Relaxed structures from a DFT study of interstitial Cl at the 90° Shockley partial in Si (Fd-3m)

They can include metastable forms and reference structures, such as a clean host or a free molecule. Learned potentials proposed many of the starting structures, and made any amorphous part.

The defect in the dipole's cell (ClSi576, charge -1), relaxed in r2SCAN:
577
Lattice="18.8602 -18.9094 0.0129 21.0645 18.9094 -0.0214 0 0 15.3992" pbc="T T T"
Si 19.646 -16.148 0.028
Si 21.834 -15.348 0.026
Si 15.068 -12.987 0.026
Si 21.737 -12.993 0.017
Si 17.291 -12.199 0.024
Si 23.921 -12.168 0.013
Si 10.552 -9.866 0.031
Si 17.254 -9.835 0.018
Si 23.882 -9.83 0.005
Si 19.479 -9.052 0.013
Si 12.781 -9.048 0.006
Si 19.504 -6.693 0.01
Si 28.295 -5.981 0.005
Si 8.264 -5.881 0.017
Si 15.062 -5.896 0.007
Si 21.729 -5.902 0.003
Si 28.284 -3.651 -0.004
Si 8.193 -3.508 0.004
Si 15.165 -3.534 0.005
Si 21.829 -3.544 0.001
Si 3.684 -2.758 0.025
Si 17.431 -2.756 0.002
Si 17.747 -0.411 0.009
Si 1.091 0.399 0.039
Si 20.279 2.745 0.002
Si 33.999 2.738 0.041
Si 7.349 2.79 0.005
Si 13.761 2.888 0.015
Si 29.33 3.433 0.046
Si 22.524 3.547 0.001
Si 15.972 3.597 0.003
Si 36.223 3.558 0.018
Si 29.367 5.83 0.027
Si 16.028 5.933 0.004
Si 22.633 5.903 0.001
Si 31.612 6.64 0.023
Si 18.239 6.705 0
Si 24.873 6.682 0.007
Si 24.904 9.047 0.005
Si 18.255 9.052 0.001
Si 13.846 9.812 0.013
Si 20.463 9.845 -0.003
Si 27.136 9.832 0.019
Si 13.813 12.144 0.037
Si 20.426 12.2 -0.005
Si 27.111 12.207 0.006
Si 22.634 12.993 -0.002
Si 22.539 15.352 -0.004
Si 18.09 16.118 -0.009
Si 30.483 -2.961 0.088
Si 3.356 -0.398 0.089
Si 7.639 0.428 0.078
Si 13.362 0.606 0.261
Si 30.902 -0.7 0.429
Si 33.145 -0.892 1.098
Si 11.149 0.614 1.256
Si 11.723 -3.427 1.809
Si 33.711 -3.012 1.842
Si 10.591 2.865 1.76
Si 18.426 -12.979 1.947
Si 25.025 -12.962 1.924
Si 20.633 -12.194 1.941
Si 13.892 -9.852 1.938
Si 20.591 -9.838 1.935
Si 27.176 -9.827 1.902
Si 16.129 -9.056 1.945
Si 29.396 -9.112 1.918
Si 22.798 -9.042 1.933
Si 29.373 -6.795 1.92
Si 16.16 -6.684 1.943
Si 22.815 -6.692 1.928
Si 9.439 -6.637 1.937
Si 18.402 -5.904 1.936
Si 25.029 -5.913 1.918
Si 11.685 -5.824 1.875
Si 25.106 -3.56 1.918
Si 18.507 -3.544 1.936
Si 27.324 -2.8 1.938
Si 14.055 -2.704 1.909
Si 20.751 -2.748 1.924
Si 21.046 -0.4 1.906
Si 27.575 -0.442 1.859
Si 23.31 0.395 1.853
Si 37.718 0.426 1.907
Si 16.987 2.75 1.933
Si 23.632 2.739 1.914
Si 4.081 2.76 1.941
Si 19.211 3.543 1.929
Si 25.92 3.493 1.911
Si 6.234 3.606 1.909
Si 12.728 3.725 1.92
Si 19.313 5.897 1.925
Si 25.999 5.867 1.92
Si 12.745 6.033 1.926
Si 14.961 6.734 1.929
Si 21.535 6.697 1.925
Si 8.344 6.761 1.86
Si 28.273 9.028 1.942
Si 14.956 9.063 1.937
Si 21.565 9.056 1.925
Si 17.156 9.845 1.926
Si 23.789 9.847 1.927
Si 17.114 12.191 1.921
Si 23.761 12.212 1.926
Si 19.31 12.982 1.921
Si 25.984 13.01 1.931
Si 19.214 15.334 1.913
Si 21.398 16.145 1.918
Si 21.087 18.505 1.933
Si 16.328 -16.123 1.958
Si 18.534 -15.336 1.954
Si 13.902 -12.242 1.952
Si 9.432 -9.039 1.953
Si 31.565 -6.032 1.999
Si 31.506 -3.71 2.047
Si 4.838 -3.533 1.954
Si 7.062 -2.705 1.962
Si 14.543 -0.38 2.006
Si 4.485 0.414 2.009
Si 16.758 0.398 1.957
Si 30.383 2.628 2.026
Si 32.745 3.375 1.985
Si 32.732 5.799 1.952
Si 28.255 6.631 1.964
Si 6.799 -0.339 2.114
Si 29.777 0.314 2.265
Cl 32.772 -0.004 3.043
Si 11.248 -0.345 3.464
Si 9.48 3.682 3.695
Si 26.084 -9.069 3.835
Si 26.077 -6.741 3.843
Si 12.792 -6.63 3.829
Si 28.294 -6.042 3.843
Si 28.308 -3.734 3.847
Si 21.827 -3.547 3.846
Si 24.049 -2.756 3.84
Si 10.664 -2.649 3.756
Si 24.283 -0.405 3.813
Si 36.687 -0.432 3.816
Si 26.5 0.37 3.764
Si 20.29 2.744 3.849
Si 13.704 2.778 3.825
Si 22.535 3.542 3.839
Si 22.643 5.903 3.844
Si 9.457 6.007 3.762
Si 18.222 6.684 3.847
Si 24.885 6.686 3.841
Si 11.651 6.77 3.848
Si 18.244 9.036 3.845
Si 24.92 9.06 3.845
Si 20.453 9.836 3.849
Si 20.417 12.193 3.848
Si 16.004 12.984 3.846
Si 22.623 12.986 3.848
Si 22.52 15.343 3.845
Si 18.114 16.124 3.846
Si 19.652 -16.14 3.882
Si 21.84 -15.339 3.878
Si 21.736 -12.988 3.867
Si 15.093 -12.948 3.876
Si 17.314 -12.18 3.873
Si 23.929 -12.192 3.859
Si 10.55 -9.866 3.874
Si 17.268 -9.824 3.866
Si 23.884 -9.849 3.854
Si 12.774 -9.025 3.856
Si 19.49 -9.047 3.861
Si 19.511 -6.692 3.856
Si 15.048 -5.87 3.866
Si 21.731 -5.899 3.852
Si 8.326 -5.802 3.869
Si 34.795 -3.564 3.857
Si 15.124 -3.497 3.87
Si 8.317 -3.388 3.859
Si 3.657 -2.765 3.87
Si 17.411 -2.745 3.863
Si 3.338 -0.404 3.879
Si 17.731 -0.4 3.917
Si 1.104 0.41 3.86
Si 13.446 0.421 3.898
Si 19.994 0.396 3.864
Si 26.99 2.695 3.871
Si 7.305 2.893 3.86
Si 34.061 2.856 3.935
Si 15.921 3.548 3.853
Si 36.282 3.615 3.871
Si 29.365 5.818 3.915
Si 16.007 5.9 3.852
Si 31.609 6.641 3.875
Si 11.639 9.091 3.852
Si 13.858 9.82 3.867
Si 27.156 9.862 3.857
Si 13.83 12.147 3.894
Si 27.152 12.253 3.85
Si 30.444 -2.87 4.006
Si 29.325 3.415 3.975
Si 7.714 0.603 4.128
Si 34.572 0.564 4.223
Si 29.891 -0.616 4.515
Si 9.92 0.605 5.125
Si 27.683 -0.611 5.513
Si 10.458 2.85 5.627
Si 11.714 -3.434 5.741
Si 8.363 6.751 5.712
Si 16.325 -16.127 5.824
Si 18.533 -15.342 5.814
Si 18.422 -12.983 5.803
Si 25.028 -12.942 5.797
Si 13.943 -12.188 5.804
Si 20.63 -12.199 5.796
Si 13.912 -9.817 5.783
Si 20.584 -9.844 5.789
Si 27.194 -9.824 5.755
Si 22.792 -9.054 5.779
Si 29.402 -9.061 5.786
Si 9.43 -9.041 5.798
Si 16.146 -9.041 5.79
Si 16.172 -6.678 5.782
Si 22.803 -6.708 5.778
Si 29.392 -6.736 5.791
Si 9.437 -6.643 5.791
Si 31.6 -5.988 5.831
Si 18.411 -5.904 5.781
Si 25.013 -5.938 5.768
Si 11.68 -5.83 5.768
Si 4.823 -3.55 5.785
Si 25.066 -3.602 5.768
Si 18.517 -3.55 5.777
Si 27.278 -2.893 5.753
Si 33.706 -2.768 5.789
Si 7.033 -2.708 5.775
Si 14.018 -2.697 5.818
Si 20.76 -2.75 5.772
Si 21.059 -0.406 5.781
Si 4.326 0.41 5.829
Si 16.599 0.404 5.84
Si 23.287 0.408 5.758
Si 37.735 0.42 5.765
Si 16.976 2.743 5.779
Si 4.087 2.775 5.79
Si 23.611 2.752 5.773
Si 19.208 3.538 5.77
Si 25.877 3.533 5.772
Si 6.245 3.632 5.803
Si 12.675 3.577 5.752
Si 12.714 5.923 5.757
Si 19.312 5.896 5.77
Si 25.983 5.895 5.776
Si 32.78 5.92 5.812
Si 14.927 6.691 5.776
Si 21.537 6.688 5.769
Si 28.234 6.668 5.807
Si 14.94 9.032 5.787
Si 21.565 9.048 5.771
Si 28.265 9.051 5.787
Si 17.146 9.822 5.765
Si 23.79 9.835 5.771
Si 17.113 12.169 5.757
Si 23.756 12.2 5.769
Si 19.306 12.981 5.773
Si 25.977 12.995 5.773
Si 19.217 15.337 5.782
Si 21.404 16.147 5.774
Si 21.13 18.514 5.774
Si 31.572 -3.658 5.881
Si 6.535 -0.373 5.888
Si 14.28 -0.339 5.944
Si 30.636 2.69 5.894
Si 32.854 3.556 5.861
Si 33.474 -0.403 5.987
Si 31.231 0.381 6.175
Si 9.823 -0.372 7.312
Si 26.741 0.341 7.516
Si 10.415 -2.68 7.599
Si 24.429 -0.408 7.624
Si 9.476 3.674 7.587
Si 9.448 5.997 7.638
Si 19.658 -16.144 7.739
Si 21.844 -15.342 7.73
Si 15.075 -12.98 7.733
Si 21.744 -12.986 7.72
Si 17.296 -12.193 7.729
Si 23.929 -12.157 7.714
Si 10.547 -9.846 7.732
Si 17.257 -9.83 7.72
Si 23.895 -9.816 7.707
Si 12.78 -9.042 7.709
Si 19.482 -9.048 7.714
Si 26.103 -9.035 7.68
Si 12.811 -6.662 7.682
Si 19.506 -6.69 7.71
Si 26.114 -6.695 7.692
Si 8.264 -5.879 7.715
Si 15.062 -5.894 7.709
Si 21.729 -5.899 7.704
Si 28.328 -5.93 7.711
Si 28.362 -3.584 7.715
Si 34.808 -3.636 7.68
Si 8.192 -3.507 7.703
Si 15.164 -3.532 7.705
Si 21.829 -3.543 7.701
Si 3.684 -2.758 7.726
Si 17.43 -2.755 7.701
Si 24.059 -2.748 7.688
Si 17.747 -0.411 7.708
Si 36.742 -0.41 7.712
Si 19.978 0.4 7.686
Si 20.279 2.744 7.698
Si 27.023 2.698 7.659
Si 7.349 2.791 7.704
Si 13.761 2.887 7.713
Si 29.326 3.448 7.744
Si 22.523 3.547 7.698
Si 15.972 3.596 7.701
Si 36.234 3.567 7.737
Si 29.362 5.842 7.725
Si 16.029 5.933 7.7
Si 22.633 5.904 7.699
Si 11.655 6.736 7.676
Si 18.239 6.708 7.694
Si 24.873 6.682 7.703
Si 31.6 6.67 7.727
Si 24.904 9.048 7.702
Si 11.645 9.059 7.681
Si 18.253 9.057 7.694
Si 13.852 9.82 7.713
Si 20.464 9.844 7.696
Si 27.136 9.833 7.714
Si 13.823 12.154 7.741
Si 20.426 12.199 7.697
Si 27.11 12.207 7.703
Si 16.018 12.938 7.683
Si 22.635 12.993 7.697
Si 22.539 15.352 7.699
Si 18.104 16.132 7.703
Si 30.578 -2.852 7.842
Si 3.366 -0.397 7.793
Si 1.106 0.403 7.756
Si 7.638 0.429 7.776
Si 34.547 0.404 7.826
Si 34.022 2.734 7.78
Si 13.361 0.605 7.96
Si 31.11 -0.607 8.359
Si 11.149 0.613 8.955
Si 11.723 -3.425 9.509
Si 33.286 -0.617 9.46
Si 10.592 2.864 9.458
Si 18.425 -12.984 9.65
Si 25.029 -12.959 9.624
Si 20.632 -12.194 9.642
Si 13.889 -9.855 9.64
Si 20.591 -9.84 9.635
Si 27.183 -9.822 9.601
Si 16.126 -9.058 9.646
Si 29.402 -9.102 9.617
Si 22.798 -9.04 9.632
Si 29.388 -6.783 9.619
Si 16.158 -6.685 9.644
Si 22.816 -6.69 9.627
Si 9.437 -6.63 9.638
Si 18.399 -5.905 9.636
Si 25.031 -5.907 9.616
Si 11.684 -5.821 9.575
Si 25.11 -3.555 9.613
Si 18.504 -3.545 9.635
Si 33.733 -2.906 9.623
Si 27.326 -2.782 9.636
Si 14.055 -2.703 9.609
Si 20.746 -2.748 9.621
Si 21.042 -0.4 9.605
Si 27.564 -0.423 9.555
Si 23.303 0.398 9.551
Si 37.739 0.407 9.649
Si 23.629 2.741 9.612
Si 4.087 2.761 9.644
Si 16.988 2.75 9.631
Si 19.213 3.542 9.625
Si 25.915 3.498 9.609
Si 6.238 3.608 9.61
Si 12.728 3.723 9.618
Si 32.716 5.82 9.644
Si 19.315 5.896 9.619
Si 25.995 5.872 9.619
Si 12.746 6.03 9.624
Si 14.963 6.729 9.625
Si 21.537 6.696 9.624
Si 8.347 6.765 9.559
Si 28.27 9.036 9.641
Si 14.96 9.057 9.632
Si 21.567 9.054 9.624
Si 17.159 9.84 9.621
Si 23.79 9.845 9.625
Si 17.119 12.185 9.619
Si 23.762 12.21 9.625
Si 19.312 12.983 9.623
Si 25.986 13.008 9.63
Si 19.213 15.333 9.625
Si 21.4 16.14 9.624
Si 21.103 18.501 9.649
Si 16.334 -16.143 9.667
Si 18.533 -15.339 9.661
Si 13.893 -12.245 9.654
Si 9.428 -9.029 9.656
Si 31.583 -6.026 9.702
Si 4.839 -3.535 9.654
Si 7.064 -2.706 9.662
Si 14.544 -0.379 9.706
Si 4.492 0.415 9.713
Si 16.758 0.398 9.656
Si 30.37 2.659 9.728
Si 32.717 3.408 9.669
Si 28.248 6.642 9.661
Si 31.56 -3.704 9.763
Si 6.803 -0.339 9.814
Si 29.752 0.358 9.972
Si 11.248 -0.344 11.164
Si 34.254 0.34 11.406
Si 9.481 3.679 11.394
Si 26.082 -9.072 11.532
Si 26.073 -6.745 11.539
Si 12.791 -6.629 11.53
Si 28.289 -6.047 11.537
Si 21.724 -5.904 11.549
Si 28.301 -3.74 11.537
Si 21.819 -3.551 11.541
Si 24.038 -2.756 11.53
Si 10.664 -2.648 11.457
Si 24.273 -0.404 11.512
Si 36.567 -0.421 11.5
Si 26.485 0.376 11.461
Si 20.29 2.745 11.549
Si 13.704 2.777 11.524
Si 22.535 3.542 11.54
Si 22.642 5.903 11.545
Si 9.456 6.003 11.46
Si 18.225 6.676 11.543
Si 24.885 6.686 11.543
Si 11.65 6.763 11.545
Si 18.25 9.023 11.537
Si 11.638 9.082 11.548
Si 24.919 9.06 11.546
Si 20.455 9.833 11.548
Si 20.42 12.189 11.547
Si 22.626 12.982 11.548
Si 22.524 15.338 11.547
Si 18.099 16.14 11.544
Si 19.654 -16.146 11.584
Si 21.84 -15.341 11.579
Si 15.061 -13.009 11.571
Si 21.736 -12.991 11.567
Si 17.284 -12.212 11.57
Si 23.928 -12.194 11.558
Si 10.547 -9.86 11.574
Si 23.882 -9.852 11.553
Si 17.254 -9.848 11.564
Si 19.477 -9.061 11.559
Si 12.772 -9.024 11.555
Si 19.504 -6.702 11.554
Si 15.047 -5.87 11.566
Si 8.325 -5.801 11.572
Si 34.807 -3.624 11.568
Si 15.124 -3.497 11.57
Si 8.317 -3.388 11.56
Si 3.66 -2.767 11.571
Si 17.411 -2.744 11.563
Si 3.346 -0.407 11.584
Si 17.731 -0.399 11.618
Si 1.115 0.406 11.568
Si 13.446 0.42 11.598
Si 19.994 0.397 11.565
Si 26.981 2.701 11.57
Si 33.98 2.707 11.556
Si 7.307 2.891 11.56
Si 15.922 3.547 11.552
Si 36.207 3.534 11.555
Si 29.356 5.836 11.614
Si 16.008 5.898 11.551
Si 31.601 6.651 11.571
Si 13.859 9.8 11.564
Si 27.155 9.862 11.559
Si 13.836 12.12 11.589
Si 27.152 12.253 11.552
Si 16.014 12.942 11.553
Si 30.438 -2.882 11.683
Si 29.305 3.442 11.668
Si 7.716 0.601 11.829
Si 29.862 -0.629 12.135
Si 9.921 0.604 12.827
Si 27.673 -0.621 13.196
Si 10.458 2.849 13.327
Si 11.715 -3.435 13.441
Si 27.254 -2.904 13.434
Si 33.388 -0.428 13.399
Si 37.694 0.391 13.423
Si 8.36 6.742 13.41
Si 17.13 12.126 13.448
Si 16.299 -16.156 13.503
Si 18.509 -15.356 13.504
Si 18.411 -12.997 13.497
Si 25.025 -12.947 13.496
Si 13.932 -12.204 13.494
Si 20.62 -12.208 13.493
Si 20.577 -9.853 13.487
Si 13.907 -9.83 13.478
Si 27.186 -9.835 13.452
Si 22.784 -9.061 13.476
Si 29.394 -9.078 13.482
Si 9.431 -9.045 13.502
Si 16.141 -9.049 13.486
Si 29.378 -6.757 13.483
Si 16.17 -6.684 13.48
Si 22.794 -6.715 13.474
Si 9.438 -6.645 13.494
Si 31.588 -6.026 13.516
Si 18.409 -5.908 13.479
Si 25.003 -5.945 13.463
Si 11.68 -5.83 13.468
Si 4.825 -3.552 13.486
Si 18.517 -3.552 13.476
Si 25.047 -3.608 13.457
Si 20.76 -2.751 13.471
Si 33.675 -2.806 13.463
Si 7.034 -2.708 13.476
Si 14.018 -2.697 13.519
Si 21.059 -0.405 13.483
Si 4.33 0.408 13.532
Si 16.599 0.405 13.541
Si 23.287 0.407 13.461
Si 16.976 2.744 13.48
Si 4.087 2.772 13.49
Si 23.61 2.752 13.475
Si 19.209 3.537 13.472
Si 25.877 3.533 13.476
Si 32.837 3.515 13.503
Si 6.245 3.628 13.503
Si 12.675 3.575 13.452
Si 12.713 5.92 13.456
Si 19.312 5.895 13.472
Si 25.983 5.896 13.479
Si 32.776 5.888 13.49
Si 14.927 6.684 13.477
Si 21.537 6.687 13.471
Si 28.233 6.67 13.514
Si 14.941 9.023 13.488
Si 21.566 9.047 13.472
Si 28.265 9.052 13.492
Si 17.154 9.79 13.461
Si 23.79 9.834 13.473
Si 23.757 12.198 13.471
Si 19.307 12.979 13.469
Si 25.978 12.993 13.475
Si 19.214 15.338 13.467
Si 21.403 16.143 13.471
Si 21.103 18.506 13.458
Si 31.549 -3.707 13.551
Si 6.538 -0.374 13.59
Si 14.28 -0.338 13.644
Si 30.609 2.691 13.571
Si 31.174 0.373 13.746
Si 9.824 -0.372 15.014
Si 26.755 0.332 15.214
Si 34.526 0.431 15.242
Si 34.814 -3.703 15.321
Si 10.416 -2.68 15.3
Si 24.436 -0.413 15.324
Si 9.475 3.672 15.287
Si 9.446 5.994 15.338
Si 26.088 -9.058 15.378
Si 12.811 -6.666 15.38
Si 26.086 -6.725 15.388
Si 24.06 -2.752 15.387
Si 36.71 -0.426 15.377
Si 19.978 0.4 15.388
Si 27.026 2.691 15.361
Si 11.652 6.731 15.376
Si 11.639 9.052 15.38
Si 16.023 12.885 15.357
